Relaxed surfaces of BaNbCN (P4/nmm)

Miller indices refer to the conventional cell with roughly a = 4.1 Å, c = 8.0 Å. A slab's termination, or an adsorbate's site, needn't be the most stable one. Unless it was free, the lattice is the bulk crystal's, which may come from another functional.

A (001) slab (4 Ba, 4 C, 4 N and 4 Nb atoms), relaxed in PBEsol:
16
Lattice="4.1251 0 0 0 4.1251 0 0 0 29.1968" pbc="T T F"
Ba 3.094 3.094 7.9
N 1.031 1.031 8.074
Nb 1.031 1.031 9.942
C 3.094 1.031 10.586
C 1.031 3.094 10.586
Nb 3.094 3.094 11.232
N 3.094 3.094 13.117
Ba 1.031 1.031 13.269
Ba 3.094 3.094 15.928
N 1.031 1.031 16.08
Nb 1.031 1.031 17.964
C 3.094 1.031 18.611
C 1.031 3.094 18.611
Nb 3.094 3.094 19.255
N 3.094 3.094 21.123
Ba 1.031 1.031 21.297

A (001) slab with Ba2 beyond the crystal's formula (4 Ba, 2 C, 2 N and 2 Nb atoms), relaxed in PBEsol:
10
Lattice="4.1251 0 0 0 4.1251 0 0 0 26.4766" pbc="T T F"
Ba 1.031 1.031 8.074
Ba 3.094 3.094 10.621
N 1.031 1.031 10.69
Nb 1.031 1.031 12.603
C 3.094 1.031 13.238
C 1.031 3.094 13.238
Nb 3.094 3.094 13.874
N 3.094 3.094 15.787
Ba 1.031 1.031 15.856
Ba 3.094 3.094 18.403

A (001) slab with Ba4N2 beyond the crystal's formula (8 Ba, 4 C, 6 N and 4 Nb atoms), relaxed in PBEsol:
22
Lattice="4.1251 0 0 0 8.2501 0 0 0 26.7929" pbc="T T F"
Ba 1.031 2.743 8.058
Ba 1.031 7.573 8.053
N 3.094 1.034 8.213
Ba 3.094 5.152 10.743
Ba 3.094 1.034 10.821
N 1.031 7.183 10.85
N 1.031 3.13 10.857
Nb 1.031 7.209 12.745
Nb 1.031 3.104 12.753
C 1.031 1.026 13.39
C 3.094 3.099 13.403
C 1.031 5.161 13.398
C 3.094 7.214 13.395
Nb 3.094 1.021 14.04
Nb 3.094 5.166 14.048
N 3.094 0.995 15.936
N 3.094 5.192 15.943
Ba 1.031 3.091 15.972
Ba 1.031 7.223 16.05
N 1.031 3.091 18.58
Ba 3.094 1.383 18.735
Ba 3.094 4.802 18.74

A (001) slab with Ba2 beyond the crystal's formula (10 Ba, 8 C, 8 N and 8 Nb atoms), relaxed in PBEsol:
34
Lattice="4.1251 0 0 0 8.2501 0 0 0 34.5011" pbc="T T F"
Ba 1.031 3.095 8.103
Ba 3.094 0.899 10.594
N 1.031 3.095 10.593
Ba 3.094 5.288 10.595
N 1.031 7.218 10.814
Nb 1.031 3.095 12.538
Nb 1.031 7.218 12.674
C 3.094 3.095 13.144
C 1.031 1.059 13.224
C 1.031 5.129 13.227
C 3.094 7.218 13.316
Nb 3.094 1.051 13.873
Nb 3.094 5.137 13.877
N 3.094 1.068 15.76
N 3.094 5.12 15.766
Ba 1.031 3.09 15.927
Ba 1.031 7.223 15.928
Ba 3.094 1.035 18.574
Ba 3.094 5.152 18.573
N 1.031 3.057 18.741
N 1.031 7.255 18.735
Nb 1.031 3.074 20.628
Nb 1.031 7.238 20.624
C 1.031 5.157 21.185
C 3.094 3.066 21.278
C 3.094 7.246 21.274
C 1.031 1.03 21.358
Nb 3.094 5.157 21.827
Nb 3.094 1.03 21.963
N 3.094 5.157 23.687
N 3.094 1.03 23.908
Ba 1.031 3.226 23.907
Ba 1.031 7.087 23.906
Ba 3.094 1.03 26.398

A (001) slab with Ba2N2Nb2 beyond the crystal's formula (8 Ba, 6 C, 8 N and 8 Nb atoms), relaxed in PBEsol:
30
Lattice="5.8337 0 0 0 5.8337 0 0 0 29.1968" pbc="T T F"
Ba 4.382 0.007 7.835
Ba 1.451 2.91 7.835
N 4.353 2.939 8.062
N 1.481 5.812 8.062
Nb 1.425 0.034 9.924
Nb 4.409 2.883 9.924
C 0 1.458 10.563
C 2.917 1.458 10.567
C 0 4.375 10.566
Nb 4.427 0.051 11.212
Nb 1.407 2.866 11.212
N 1.467 2.926 13.096
N 4.367 5.825 13.096
Ba 1.453 0.005 13.277
Ba 4.381 2.912 13.277
Ba 4.37 0.005 15.92
Ba 1.464 2.912 15.92
N 4.384 2.926 16.1
N 1.45 5.825 16.1
Nb 1.51 0.051 17.985
Nb 4.324 2.866 17.985
C 0 1.458 18.63
C 2.917 1.458 18.634
C 2.917 4.375 18.63
Nb 4.341 0.034 19.273
Nb 1.492 2.883 19.273
N 1.436 2.939 21.135
N 4.397 5.812 21.135
Ba 1.465 0.007 21.362
Ba 4.368 2.91 21.362
